Relaxed point defects in HgMg24O32Zn7 (P4/mmm)

Each is one defect in a periodic cell, named by the atoms that it adds and removes. Nearby atoms may have rearranged, and its site needn't be the most stable one. Unless it was free, the lattice is the bulk crystal's, which may come from another functional.

Mg in place of one O atom (Hg2Mg49O63Zn14, charge +4), loosely relaxed in r2SCAN:
128
Lattice="6.0053 6.0053 0 -6.0053 6.0053 0 0 0 17.01" pbc="T T T"
O -4.401 4.425 0.004
O -4.4 7.586 0.004
Hg -5.971 6.003 0.086
Mg -1.567 1.687 1.997
O 0.038 2.96 2.044
O 3.146 6.005 1.983
O 0.035 9.048 2.042
Mg -1.567 10.32 1.997
Mg -4.342 4.358 2.072
Mg -1.501 4.487 2.053
Mg 1.512 4.495 2.059
O -3.049 6.003 2.063
Mg -1.505 7.522 2.052
Mg 1.513 7.518 2.054
Mg -4.341 7.648 2.072
O -2.973 2.997 2.154
O 0.002 6.006 2.241
O -2.977 9.014 2.154
Mg 3.378 6.001 3.882
O -1.388 1.45 4.101
Mg -0.367 6.005 4.123
O 1.613 7.525 4.147
O -1.388 10.557 4.101
Mg -2.967 3.011 4.247
Zn 0.029 2.985 4.212
O -4.517 4.538 4.157
O -1.522 4.451 4.215
O 1.623 4.495 4.155
Zn -3.057 6.004 4.214
O -4.521 7.471 4.158
O -1.526 7.556 4.213
Mg -2.968 8.996 4.246
Zn 0.029 9.024 4.212
Mg -5.929 6.003 4.421
Zn 1.622 6.016 5.287
O -0.003 2.949 6.321
O -2.982 3.023 6.349
O -2.971 6.005 6.326
O -0.004 6.001 6.274
O -2.977 8.983 6.347
O -0.002 9.06 6.323
Mg -1.462 1.51 6.429
Mg -1.508 4.479 6.394
Mg -4.468 4.566 6.413
O -5.972 6.006 6.378
O 3.134 6 6.371
Mg -4.469 7.447 6.415
Mg -1.504 7.526 6.392
Mg -1.458 10.497 6.433
Mg 1.481 4.144 6.663
Mg 1.476 7.863 6.664
O -1.498 1.523 8.487
O -4.447 4.474 8.472
O -1.453 4.492 8.465
O 1.548 4.475 8.546
Zn -2.955 6.005 8.54
O -4.447 7.534 8.474
O -1.452 7.517 8.464
O 1.549 7.533 8.545
O -1.497 10.486 8.49
Mg -2.932 3.039 8.587
Zn -0.003 2.95 8.619
Zn -5.965 6.005 8.552
Zn 0.026 6.004 8.599
Zn 3.048 6.004 8.559
Mg -2.934 8.971 8.585
Zn -0.004 9.06 8.622
Mg -1.481 1.495 10.648
O -2.967 3.015 10.613
O 0.025 2.995 10.626
Mg -4.472 4.511 10.64
Mg -1.475 4.506 10.649
Mg 1.537 4.494 10.644
O -5.978 6.005 10.616
O -2.972 6.005 10.588
O 0.025 6.005 10.632
O 3.033 6.005 10.604
Mg -4.472 7.499 10.64
Mg -1.476 7.504 10.648
Mg 1.537 7.516 10.642
O -2.967 8.996 10.612
O 0.025 9.015 10.627
Mg -1.482 10.515 10.651
O -1.467 1.506 12.721
Mg -2.972 3.008 12.703
Zn 0.043 3.002 12.732
O -4.467 4.514 12.718
O -1.478 4.495 12.711
O 1.548 4.497 12.705
Mg -5.975 6.005 12.7
Zn -2.959 6.005 12.732
Mg 0.03 6.005 12.666
Zn 3.046 6.005 12.726
O -4.468 7.496 12.718
O -1.478 7.515 12.71
O 1.548 7.513 12.702
Mg -2.972 9.001 12.703
Zn 0.043 9.008 12.733
O -1.468 10.504 12.723
O 0.03 6.004 14.641
Mg -1.474 1.507 14.785
O -2.977 3.005 14.801
Mg -4.473 4.503 14.784
Mg -1.49 4.494 14.773
Mg 1.544 4.491 14.769
O -5.975 6.004 14.755
Mg -4.473 7.506 14.784
Mg -1.49 7.515 14.772
Mg 1.544 7.517 14.766
O -2.978 9.003 14.8
Mg -1.475 10.501 14.787
O 0.031 3.008 14.891
O -2.976 6.005 14.904
O 3.03 6.004 14.889
O 0.032 9 14.891
Mg -2.979 3.001 16.863
Mg 0.036 3.026 16.921
Mg -2.969 6.004 16.94
Hg 0.019 6.005 16.88
Mg 3.024 6.004 16.921
Mg -2.977 9.007 16.862
Mg 0.037 8.982 16.921
O -1.534 1.589 16.978
O -1.589 4.396 17.006
O 1.641 4.401 17.004
O -1.588 7.611 17.005
O 1.641 7.606 16.999
O -1.534 10.42 16.979

Mg in place of one O atom (Hg2Mg49O63Zn14, charge -2), loosely relaxed in r2SCAN:
128
Lattice="6.0053 6.0053 0 -6.0053 6.0053 0 0 0 17.01" pbc="T T T"
O 1.512 7.694 0.016
Mg 3.238 5.979 0.108
Hg -5.463 6.441 0.123
O -1.834 7.683 0.059
Mg -3.629 8.367 0.955
O 2.94 4.151 1.096
Mg 1.448 7.541 2.137
O -0.07 9.006 2.125
Mg 1.485 10.446 2.148
O -0.062 2.972 2.19
Mg -1.521 4.461 2.181
Mg 4.474 4.516 2.235
O -3.008 5.852 2.195
Mg -1.489 7.397 2.226
Mg 4.431 7.549 2.231
Mg 1.472 4.614 2.329
O 2.959 6.234 2.324
O 2.964 9.018 2.276
O -0.065 6.013 2.431
O 5.86 5.898 2.512
Mg 1.237 1.238 2.656
Zn -3.007 5.945 4.311
Zn 2.957 6.028 4.321
Zn -0.053 8.983 4.285
Mg 2.946 8.99 4.331
Zn -0.061 3.005 4.356
O 4.409 4.425 4.377
O -1.54 4.467 4.386
O 1.459 4.472 4.378
Mg -0.042 6.002 4.392
O -1.532 7.457 4.413
O 1.433 7.528 4.384
O 4.471 7.519 4.41
Mg -3.066 8.901 4.357
O 1.453 10.47 4.375
O 1.384 1.391 4.547
Mg 5.883 5.899 4.471
Mg 4.436 4.45 6.449
Mg -1.548 4.475 6.448
Mg 1.465 4.474 6.439
O -0.034 5.977 6.442
O 2.955 5.985 6.434
Mg 1.457 7.502 6.432
Mg 1.466 10.471 6.441
Mg 1.453 1.464 6.502
O -0.044 2.99 6.475
O 2.953 2.968 6.458
O -3.038 5.967 6.465
O 5.93 5.95 6.477
Mg -1.543 7.48 6.451
Mg 4.452 7.501 6.452
O -0.049 8.987 6.456
O 2.96 8.989 6.452
O 1.488 1.52 8.528
Zn -0.045 3.001 8.532
Mg 2.971 2.992 8.519
O -1.555 4.469 8.525
O 1.49 4.471 8.514
O 4.438 4.471 8.515
Zn -3.037 5.987 8.522
Zn -0.031 5.992 8.517
Zn 2.957 6 8.51
Zn 5.963 5.992 8.526
O -1.552 7.514 8.515
O 1.49 7.516 8.511
O 4.442 7.522 8.521
Zn -0.033 9 8.516
Mg 2.964 8.998 8.521
O 1.491 10.475 8.519
O 0.002 0.018 10.577
Mg 1.502 1.509 10.585
O -0.022 3.003 10.595
O 2.997 3.008 10.561
Mg -1.54 4.503 10.599
Mg 1.491 4.506 10.588
Mg 4.503 4.515 10.571
O -3.023 6.007 10.569
O -0.01 5.994 10.588
O 2.98 6.001 10.567
Mg -1.506 7.499 10.578
Mg 1.492 7.507 10.596
Mg 4.462 7.504 10.594
O -0.005 9.005 10.574
O 2.979 9.004 10.584
Mg 1.496 10.499 10.601
Mg 0.035 0.046 12.612
O -1.561 4.53 12.634
O 1.504 4.501 12.637
Mg -0.01 6.009 12.643
O -4.464 7.545 12.633
O -1.486 7.499 12.6
O 4.453 7.493 12.63
Mg -2.944 9.031 12.587
O -1.443 10.565 12.575
Zn -0.06 3.003 12.672
O -4.492 4.512 12.662
Zn -3.011 6.023 12.725
Zn 2.975 6.009 12.727
O 1.503 7.503 12.651
Zn 0.028 8.994 12.725
Mg 2.978 9.005 12.707
O -2.715 9.1 14.485
O 0.066 0.092 14.561
O -0.194 3.025 14.65
O -0.057 6.03 14.595
Mg -1.308 10.654 14.611
Mg 1.498 1.584 14.741
Mg 1.457 4.399 14.712
Mg -1.455 7.489 14.738
Mg -1.532 4.522 14.784
O 2.993 5.978 14.848
Mg 4.472 7.497 14.8
O 0.055 8.981 14.807
O 2.971 9.001 14.753
Mg -4.5 4.521 14.863
O -2.997 6.043 14.875
Mg 1.489 7.477 14.883
O 1.626 2.884 16.272
Mg -2.547 9.427 16.361
O -1.148 10.681 16.618
Mg -0.215 2.997 16.927
O -1.655 4.366 16.984
Hg 0.56 5.535 16.991
Mg -2.868 5.856 16.992
O 4.345 7.593 17.005
Mg 2.966 8.972 16.971
Mg 0.069 9.085 16.974
O 1.638 10.359 16.988

Mg in place of one O atom (Hg2Mg49O63Zn14, charge +3, atomic moments summing to 0.6 μB), loosely relaxed in r2SCAN:
128
Lattice="6.0053 6.0053 0 -6.0053 6.0053 0 0 0 17.01" pbc="T T T"
Hg -5.967 6.004 0.516
Mg -1.554 1.675 1.99
Mg -1.501 4.489 2.037
Mg 1.515 4.501 2.045
O 3.088 6.004 1.991
Mg -1.501 7.519 2.038
Mg 1.515 7.508 2.044
O 0.032 9.014 2.05
Mg -1.553 10.332 1.989
O 0.032 2.995 2.051
Mg -4.357 4.371 2.061
O -3.009 6.005 2.067
Mg -4.357 7.638 2.061
O -2.975 2.996 2.157
O 0.005 6.004 2.247
O -2.975 9.013 2.157
Mg 3.37 6.002 3.881
O -1.41 1.46 4.131
Mg -0.37 6.004 4.118
O -1.408 10.546 4.13
Mg -2.968 3.016 4.24
Zn 0.025 2.986 4.201
O -4.509 4.528 4.175
O -1.524 4.454 4.226
O 1.612 4.483 4.171
Zn -3.057 6.005 4.208
O -4.51 7.482 4.175
O 1.61 7.531 4.168
O -1.525 7.554 4.226
Mg -2.968 8.993 4.24
Zn 0.027 9.021 4.201
Mg -5.927 6.004 4.37
Zn 1.61 6.01 5.289
O -0.003 2.951 6.329
O -2.974 6.004 6.334
O -0.012 6.005 6.281
O -0.004 9.058 6.33
Mg -1.455 1.508 6.409
O -2.974 3.029 6.354
Mg -1.507 4.483 6.389
Mg -4.473 4.568 6.398
O -5.971 6.005 6.359
O 3.13 6.004 6.372
Mg -4.473 7.442 6.398
Mg -1.507 7.526 6.389
O -2.974 8.98 6.354
Mg -1.455 10.5 6.41
Mg 1.488 4.139 6.648
Mg 1.487 7.874 6.652
O -1.494 1.52 8.482
O -4.449 4.476 8.468
O -1.455 4.492 8.464
O 1.551 4.474 8.536
Zn -2.958 6.005 8.533
O -4.449 7.532 8.468
O -1.454 7.517 8.464
O 1.551 7.535 8.538
O -1.494 10.489 8.482
Zn -0.003 2.95 8.607
Mg -2.931 3.038 8.578
Zn -5.964 6.005 8.553
Zn 0.029 6.004 8.579
Zn 3.052 6.005 8.55
Mg -2.931 8.971 8.577
Zn -0.003 9.06 8.609
O -2.966 3.014 10.606
O 0.026 2.993 10.616
Mg -4.472 4.513 10.645
Mg -1.475 4.506 10.646
Mg 1.539 4.492 10.64
O -5.978 6.004 10.62
O -2.972 6.004 10.579
O 0.028 6.004 10.617
O 3.035 6.004 10.594
Mg -4.472 7.496 10.645
Mg -1.475 7.503 10.646
Mg 1.539 7.517 10.641
O -2.966 8.995 10.606
O 0.026 9.016 10.617
Mg -1.478 1.493 10.654
Mg -1.479 10.516 10.654
O -1.466 1.504 12.721
Mg -2.971 3.007 12.715
Zn 0.042 2.999 12.741
O -4.468 4.512 12.718
O -1.477 4.496 12.699
O 1.547 4.497 12.693
Mg -5.973 6.004 12.731
Zn -2.965 6.005 12.74
Mg 0.032 6.004 12.661
Zn 3.048 6.005 12.737
O -4.468 7.497 12.717
O -1.477 7.513 12.699
O 1.547 7.512 12.694
Mg -2.971 9.002 12.715
Zn 0.042 9.011 12.742
O -1.467 10.505 12.721
O 0.031 6.004 14.627
Mg -1.448 1.481 14.82
O -2.975 3.003 14.788
Mg -4.494 4.525 14.821
Mg -1.49 4.49 14.773
Mg 1.548 4.49 14.769
O -5.973 6.004 14.785
Mg -4.494 7.484 14.821
Mg -1.49 7.519 14.773
Mg 1.548 7.519 14.769
O -2.975 9.006 14.787
Mg -1.449 10.528 14.82
O 0.032 3.018 14.876
O -2.962 6.004 14.885
O 3.022 6.004 14.876
O 0.032 8.991 14.875
Mg -2.978 9.008 16.85
O -1.547 1.596 16.947
Mg -2.977 3.001 16.85
Mg 0.037 3.004 16.91
Mg -2.988 6.005 16.925
Hg 0.022 6.004 16.878
Mg 3.044 6.004 16.912
Mg 0.038 9.004 16.91
O -1.547 10.412 16.947
O -4.39 4.413 16.967
O -1.585 4.399 16.992
O 1.636 4.403 16.987
O -4.39 7.596 16.967
O -1.585 7.61 16.992
O 1.637 7.606 16.987

Hg in place of one O atom (Hg3Mg48O63Zn14, charge +2), loosely relaxed in r2SCAN:
128
Lattice="6.0053 6.0053 0 -6.0053 6.0053 0 0 0 17.01" pbc="T T T"
Mg 0.019 3.003 0.004
O -4.417 4.42 0.032
O -1.588 4.42 0.031
O 1.63 4.378 0.036
O 4.376 4.379 0.036
Mg -3.003 6.024 0.004
Mg 3.002 5.988 0.004
O -4.376 7.633 0.036
O -1.628 7.632 0.037
O 1.587 7.591 0.032
O 4.417 7.591 0.031
Mg -0.019 9.009 0.004
Hg -3.003 9.006 1.842
O 0.004 3.004 2.127
O -3.005 6.01 2.128
O 3.006 5.999 2.128
O -0.004 9.004 2.126
Mg -1.547 1.549 2.198
Mg -1.55 4.457 2.198
Mg 1.549 7.551 2.199
O 3.002 9.007 2.217
Mg 1.547 10.46 2.198
Mg 1.311 1.314 2.281
Mg 1.313 4.692 2.281
Mg -1.313 7.316 2.281
Mg -1.31 10.695 2.281
O 0 -0.001 2.378
O 0 6.004 2.377
O -1.505 1.504 4.3
O 1.514 1.513 4.315
Zn -0.018 3.001 4.339
O -4.5 4.499 4.3
O -1.505 4.499 4.3
O 1.514 4.49 4.315
Zn -3.003 5.987 4.338
Zn 3.002 6.021 4.338
O -1.513 7.517 4.316
O 1.505 7.509 4.301
Zn 0.018 9.006 4.338
Mg 3.002 9.007 4.344
O -1.512 10.497 4.315
Mg 0.001 0 4.409
Mg 0 6.004 4.408
Mg -3.001 9.007 4.519
O 0 -0.001 6.406
O -3.003 3.002 6.405
O 0.001 3.002 6.412
Mg -4.497 4.496 6.436
Mg -1.508 4.496 6.436
O -3.002 6.006 6.411
O 0 6.004 6.405
O 3.003 6.003 6.411
Mg 1.508 7.513 6.436
Mg 4.497 7.512 6.436
O -0.001 9.007 6.412
Mg 1.494 1.493 6.463
Mg 1.495 4.51 6.463
Mg 4.51 4.51 6.463
Mg -1.494 7.499 6.463
O -3.002 9.007 6.467
Mg -3.002 3.002 8.513
Zn -0.008 3.001 8.525
Mg 3.003 3.002 8.527
O -4.484 4.484 8.507
O -1.52 4.484 8.507
O 1.516 4.489 8.517
O 4.489 4.489 8.517
Zn -3.002 5.995 8.524
Zn 0.001 6.004 8.53
Zn 3.003 6.012 8.525
O -4.488 7.519 8.517
O -1.516 7.519 8.517
O 1.522 7.524 8.507
O 4.484 7.524 8.507
Zn 0.009 9.006 8.525
Zn 0 12.009 8.531
O 0 -0.001 10.617
Mg -1.507 1.507 10.592
Mg 1.499 1.498 10.587
O -3.002 3.002 10.605
O -0.006 3.002 10.606
O 3.003 3.002 10.588
Mg -4.498 4.497 10.592
Mg -1.507 4.497 10.592
Mg 1.499 4.506 10.587
Mg 4.506 4.506 10.587
O -3.003 5.998 10.606
O 0 6.005 10.616
O 3.003 6.011 10.606
Mg -1.499 7.504 10.587
Mg 1.508 7.512 10.592
O 0.007 9.007 10.606
Mg 0 -0.001 12.634
Mg 3.003 3.002 12.615
Mg 0 6.005 12.633
O -1.511 1.51 12.713
O 1.499 1.498 12.674
Mg -3.002 3.002 12.682
Zn -0.018 3.002 12.679
O -4.494 4.493 12.713
O -1.511 4.493 12.713
O 1.499 4.505 12.674
Zn -3.002 5.986 12.679
Zn 3.003 6.022 12.679
O -1.499 7.504 12.674
O 1.512 7.516 12.714
Zn 0.019 9.007 12.679
O -1.498 10.511 12.674
O 0.001 -0.001 14.637
O 3.003 3.003 14.629
O 0 6.005 14.636
Mg 1.479 1.478 14.7
Mg 1.478 4.527 14.7
Mg -1.478 7.483 14.7
Mg -1.477 10.532 14.7
Mg -1.521 1.52 14.796
O -3.002 3.002 14.824
Mg -4.483 4.484 14.796
Mg -1.522 4.484 14.796
Mg 1.521 7.525 14.796
O 0.017 3.002 14.91
O -3.003 6.022 14.909
O 3.003 5.987 14.91
O -0.016 9.007 14.91
Mg -3.002 9.007 16.481
Hg -6.004 6.005 16.931
Hg -0.001 6.005 16.931
Mg -3.003 3.003 16.982

Hg in place of one O atom (Hg3Mg48O63Zn14, charge +1, atomic moments summing to 0.8 μB), loosely relaxed in r2SCAN:
128
Lattice="6.0053 6.0053 0 -6.0053 6.0053 0 0 0 17.01" pbc="T T T"
O -1.609 1.614 0.034
O 1.644 1.648 0.039
Mg 0.013 3.002 0.008
O -1.609 4.39 0.034
O 1.644 4.357 0.039
Mg -3.002 6.018 0.008
Mg 3.003 5.991 0.008
O 1.61 7.619 0.034
O -1.644 7.653 0.04
Mg -0.013 9.007 0.008
O -1.644 10.362 0.04
O 1.61 10.396 0.034
Hg 3.003 3.002 1.832
O -0.005 3.002 2.142
O -3.003 6.002 2.141
O 3.003 6.007 2.141
O 0.006 9.007 2.142
Mg -1.547 1.547 2.19
Mg -4.458 4.457 2.19
Mg -1.547 4.457 2.19
Mg 1.547 7.552 2.19
Mg 1.312 1.315 2.279
O -3.002 3.002 2.255
Mg 1.312 4.689 2.279
Mg -1.311 7.32 2.279
Mg -1.311 10.695 2.279
O 0 -0.001 2.429
O 0 6.005 2.429
Mg -3.003 3.002 4.344
Zn -0.021 3.001 4.324
O -4.498 4.498 4.322
O -1.507 4.497 4.322
O 1.511 4.494 4.338
O 4.495 4.494 4.337
Zn -3.002 5.984 4.324
Zn 3.003 6.024 4.324
O -4.494 7.515 4.338
O -1.511 7.515 4.337
O 1.508 7.511 4.322
O 4.498 7.511 4.322
Zn 0.021 9.007 4.324
Mg 0 -0.001 4.419
Mg 0 6.005 4.419
Mg 3.003 3.002 4.49
O 0 -0.001 6.419
Mg -1.509 1.508 6.434
O -3.002 3.002 6.418
O 0.002 3.002 6.418
Mg -4.496 4.496 6.434
Mg -1.509 4.496 6.434
O -3.002 6.006 6.418
O 0 6.004 6.419
O 3.003 6.003 6.419
Mg 1.509 7.513 6.434
O -0.001 9.007 6.418
Mg 1.496 1.495 6.457
O 3.003 3.002 6.46
Mg 1.496 4.509 6.457
Mg 4.51 4.509 6.457
Mg -1.496 7.5 6.457
Mg -3.002 3.002 8.513
Zn -0.009 3.001 8.523
O -4.483 4.483 8.509
O -1.521 4.483 8.509
O 1.518 4.487 8.515
Zn -3.002 5.995 8.523
Zn 0 6.004 8.528
Zn 3.003 6.012 8.523
O -4.487 7.521 8.516
O -1.518 7.521 8.516
O 1.522 7.525 8.509
O 4.484 7.525 8.509
Mg -3.002 9.007 8.523
Zn 0.009 9.006 8.523
O -1.517 10.492 8.515
Zn 0 12.009 8.528
O 0 -0.001 10.608
Mg -1.509 1.509 10.594
Mg 1.501 1.5 10.586
O -3.002 3.002 10.598
O -0.006 3.002 10.603
O 3.003 3.002 10.579
Mg -4.496 4.495 10.594
Mg -1.509 4.495 10.594
Mg 1.501 4.504 10.586
Mg 4.504 4.503 10.586
O -3.002 5.999 10.602
O 0 6.005 10.607
O 3.003 6.01 10.603
Mg -1.501 7.506 10.586
Mg 1.51 7.514 10.594
O 0.006 9.007 10.603
Mg 0 -0.001 12.621
Mg 3.003 3.002 12.611
Mg 0 6.005 12.621
O -1.514 1.513 12.697
Mg -3.002 3.002 12.686
Zn -0.021 3.002 12.699
O -4.491 4.491 12.697
O -1.513 4.491 12.697
O 1.502 4.503 12.66
O 4.504 4.503 12.66
Zn -3.002 5.983 12.698
Zn 3.003 6.025 12.699
O -4.503 7.506 12.66
O -1.502 7.506 12.66
O 1.514 7.518 12.697
Zn 0.021 9.007 12.699
O 0 0 14.586
O 3.003 3.002 14.607
O 0 6.005 14.586
Mg 1.47 1.469 14.703
Mg 1.469 4.535 14.703
Mg 4.536 4.535 14.703
Mg -1.469 7.474 14.703
Mg -1.517 1.517 14.808
O -3.003 3.002 14.792
Mg -4.488 4.488 14.808
Mg -1.517 4.488 14.808
Mg 1.517 7.522 14.808
O 0.016 3.002 14.896
O -3.002 6.02 14.897
O 3.003 5.989 14.897
O -0.016 9.007 14.896
Mg 3.003 3.002 16.451
Hg 0 0 16.923
Hg 0 6.005 16.923
Mg -3.002 3.002 16.975

Zn in place of one O atom (Hg2Mg48O63Zn15, charge +2), loosely relaxed in r2SCAN:
128
Lattice="6.0053 6.0053 0 -6.0053 6.0053 0 0 0 17.01" pbc="T T T"
O 1.617 4.398 0.041
O 1.617 7.611 0.041
Hg -5.997 6.005 0.747
Mg 1.59 1.971 1.784
Mg 1.591 10.038 1.783
O -2.987 6.005 2.033
Mg -1.605 1.613 2.138
O -0.02 3.047 2.066
Mg -1.501 4.507 2.127
O 3.034 6.005 2.108
Mg -1.501 7.502 2.127
O -0.02 8.962 2.065
Mg -1.606 10.396 2.138
O 3.035 3.046 2.233
Mg 1.495 4.586 2.153
Mg 1.495 7.424 2.153
O 3.035 8.963 2.234
O -0.01 6.005 2.315
Zn -4.709 6.004 2.943
O 1.438 1.442 4.24
O 1.438 10.568 4.24
Zn -0.025 3.014 4.276
Mg 2.988 3.004 4.303
O -1.525 4.488 4.276
O 1.488 4.481 4.272
O 4.488 4.505 4.25
Mg 0.009 6.004 4.319
Zn 2.939 6.005 4.285
O -1.525 7.521 4.276
O 1.488 7.528 4.272
O 4.488 7.504 4.25
Zn -0.024 8.994 4.276
Mg 2.987 9.005 4.303
Zn -2.808 6.004 4.459
Mg 5.705 6.005 4.615
O -0.022 2.983 6.369
O 2.972 2.984 6.374
Mg 1.477 4.499 6.417
O -3.035 6.005 6.42
O -0.024 6.004 6.356
O 2.996 6.004 6.369
Mg -1.498 7.523 6.45
Mg 1.477 7.51 6.417
O -0.022 9.026 6.369
O 2.972 9.025 6.375
Mg 1.476 1.505 6.47
Mg -1.498 4.486 6.45
Mg 4.441 4.459 6.49
O 5.962 6.005 6.481
Mg 4.441 7.55 6.49
Mg 1.476 10.504 6.47
O 1.495 1.525 8.513
Zn -0.028 3.003 8.545
Mg 2.971 2.995 8.543
O -1.542 4.484 8.497
O 1.492 4.484 8.485
O 4.446 4.473 8.516
Zn -0.027 6.004 8.535
Zn 2.962 6.005 8.541
O -1.542 7.525 8.497
O 1.492 7.525 8.485
O 4.446 7.536 8.516
Zn -0.027 9.007 8.545
Mg 2.97 9.014 8.543
O 1.495 10.484 8.513
Zn -3.034 6.005 8.552
Zn 5.967 6.005 8.572
Mg 1.488 1.505 10.629
O -0.015 3.003 10.606
O 2.986 3.002 10.608
Mg -1.52 4.499 10.614
Mg 1.491 4.499 10.613
Mg 4.484 4.5 10.626
O -3.02 6.005 10.606
O -0.013 6.005 10.61
O 2.986 6.005 10.602
O 5.99 6.005 10.631
Mg -1.52 7.51 10.614
Mg 1.491 7.51 10.613
Mg 4.484 7.509 10.626
O -0.015 9.007 10.606
O 2.986 9.008 10.608
Mg 1.488 10.504 10.628
O 1.493 1.509 12.716
Zn -0.018 2.997 12.721
Mg 2.995 3.007 12.699
O -1.52 4.5 12.689
O 1.499 4.501 12.692
O 4.492 4.506 12.712
Zn -3.031 6.004 12.722
Mg -0.009 6.005 12.651
Zn 2.998 6.004 12.721
Mg 5.997 6.005 12.708
O -1.52 7.509 12.689
O 1.499 7.509 12.692
O 4.491 7.503 12.713
Zn -0.018 9.011 12.721
Mg 2.995 9.002 12.699
O 1.493 10.5 12.716
O -0.002 6.005 14.643
Mg -1.521 4.497 14.747
O -6.004 6.005 14.736
Mg -1.521 7.512 14.747
Mg 1.466 1.476 14.814
O 3.014 3.023 14.773
Mg 1.515 4.499 14.754
Mg 4.543 4.55 14.813
Mg 1.515 7.51 14.754
Mg 4.543 7.46 14.814
O 3.014 8.986 14.773
Mg 1.466 10.534 14.814
O -0.008 3.033 14.869
O -2.987 6.005 14.871
O 2.984 6.005 14.901
O -0.008 8.976 14.869
Mg 3.044 3.046 16.785
Mg 3.044 8.963 16.785
O 1.587 1.625 16.887
Mg -0.043 3.022 16.887
Mg -3.022 6.005 16.905
Hg 0.004 6.005 16.921
Mg -0.042 8.987 16.886
O 1.587 10.384 16.887
O -1.543 1.555 16.982
O -1.62 4.401 17.004
Mg 3.039 6.004 16.957
O -1.62 7.608 17.004
O -1.543 10.454 16.981

Zn in place of one O atom (Hg2Mg48O63Zn15, charge +1, atomic moments summing to 0.8 μB), loosely relaxed in r2SCAN:
128
Lattice="6.0053 6.0053 0 -6.0053 6.0053 0 0 0 17.01" pbc="T T T"
O 1.596 4.4 0.01
O 1.596 7.609 0.01
Hg 5.992 6.005 0.718
Mg 1.563 1.915 1.775
Mg 1.563 10.093 1.775
O -2.959 6.005 2.017
Mg -1.607 1.606 2.105
O -0.023 3.05 2.054
Mg 4.398 4.398 2.105
Mg -1.506 4.505 2.123
Mg 1.492 4.572 2.14
O 3.012 6.005 2.098
Mg 1.492 7.437 2.14
Mg -1.506 7.505 2.123
O -0.023 8.959 2.054
O 3.014 3.035 2.221
O 3.015 8.974 2.221
O -0.008 6.005 2.321
Zn -4.618 6.004 3.08
Zn 0.014 2.984 4.275
Mg 2.996 3.002 4.31
O -1.488 4.477 4.292
O 1.497 4.49 4.282
O 4.47 4.489 4.263
Mg 0.036 6.004 4.319
Zn 2.937 6.005 4.277
O -1.487 7.533 4.292
O 1.497 7.519 4.282
O 4.47 7.52 4.263
Zn 0.014 9.024 4.275
Mg 2.996 9.007 4.31
O -4.476 4.482 4.373
O -4.476 7.527 4.372
Zn -2.732 6.005 4.522
Mg 5.676 6.004 4.592
O -0.017 2.989 6.398
O 2.994 2.999 6.41
Mg 1.487 4.497 6.421
O -0.014 6.004 6.37
O 2.996 6.004 6.383
Mg 1.487 7.512 6.422
O -0.017 9.021 6.399
O 2.994 9.01 6.41
Mg 1.491 1.511 6.467
Mg -1.48 4.473 6.467
Mg 4.45 4.465 6.491
O -3.002 6.005 6.462
O 5.959 6.005 6.476
Mg -1.48 7.537 6.467
Mg 4.45 7.544 6.491
Mg 1.491 10.498 6.467
O 1.5 1.523 8.516
Zn -0.022 2.999 8.544
Mg 2.977 2.999 8.542
O -1.534 4.482 8.514
O 1.497 4.486 8.496
O 4.452 4.48 8.525
Zn -0.022 6.004 8.537
Zn 2.965 6.005 8.539
O -1.534 7.527 8.514
O 1.497 7.523 8.496
O 4.452 7.529 8.526
Zn -0.022 9.01 8.544
Mg 2.977 9.01 8.542
O 1.5 10.486 8.516
Zn -3.026 6.004 8.555
Zn 5.97 6.005 8.565
Mg 1.486 1.505 10.624
O -0.016 3.001 10.605
O 2.984 3.002 10.604
Mg -1.52 4.498 10.616
Mg 1.489 4.499 10.614
Mg 4.482 4.502 10.625
O -3.021 6.005 10.606
O -0.014 6.005 10.613
O 2.984 6.005 10.603
O 5.988 6.005 10.631
Mg -1.52 7.511 10.616
Mg 1.489 7.51 10.614
Mg 4.482 7.508 10.625
O -0.016 9.008 10.605
O 2.984 9.007 10.604
Mg 1.486 10.505 10.624
O 1.485 1.507 12.699
Zn -0.027 2.997 12.724
Mg 2.986 3.006 12.696
O -1.526 4.501 12.683
O 1.489 4.5 12.685
O 4.482 4.504 12.701
Zn -3.038 6.005 12.724
Mg -0.015 6.004 12.655
Zn 2.987 6.004 12.726
Mg 5.986 6.005 12.703
O -1.526 7.508 12.683
O 1.489 7.509 12.685
O 4.482 7.505 12.701
Zn -0.027 9.012 12.724
Mg 2.986 9.004 12.696
O 1.485 10.502 12.699
O -0.012 6.005 14.636
O 2.994 3.012 14.745
O 5.995 6.005 14.709
O 2.994 8.998 14.745
Mg 1.452 1.473 14.804
O -0.017 3.032 14.849
Mg -1.531 4.499 14.752
Mg 1.503 4.499 14.76
Mg 4.527 4.545 14.815
Mg -1.531 7.511 14.752
Mg 1.503 7.511 14.76
Mg 4.527 7.464 14.815
O -0.017 8.977 14.849
Mg 1.452 10.536 14.804
O -3.001 6.005 14.854
O 2.97 6.004 14.876
Mg 3.016 3.028 16.769
Mg 3.016 8.981 16.768
O -1.606 1.613 16.917
O 1.593 1.639 16.86
Mg -0.063 3.008 16.875
Mg -3.039 6.005 16.9
Hg -0.005 6.005 16.931
Mg 3.049 6.005 16.942
Mg -0.063 9.001 16.875
O -1.607 10.396 16.917
O 1.593 10.37 16.859
O -1.625 4.411 16.976
O -1.625 7.599 16.976
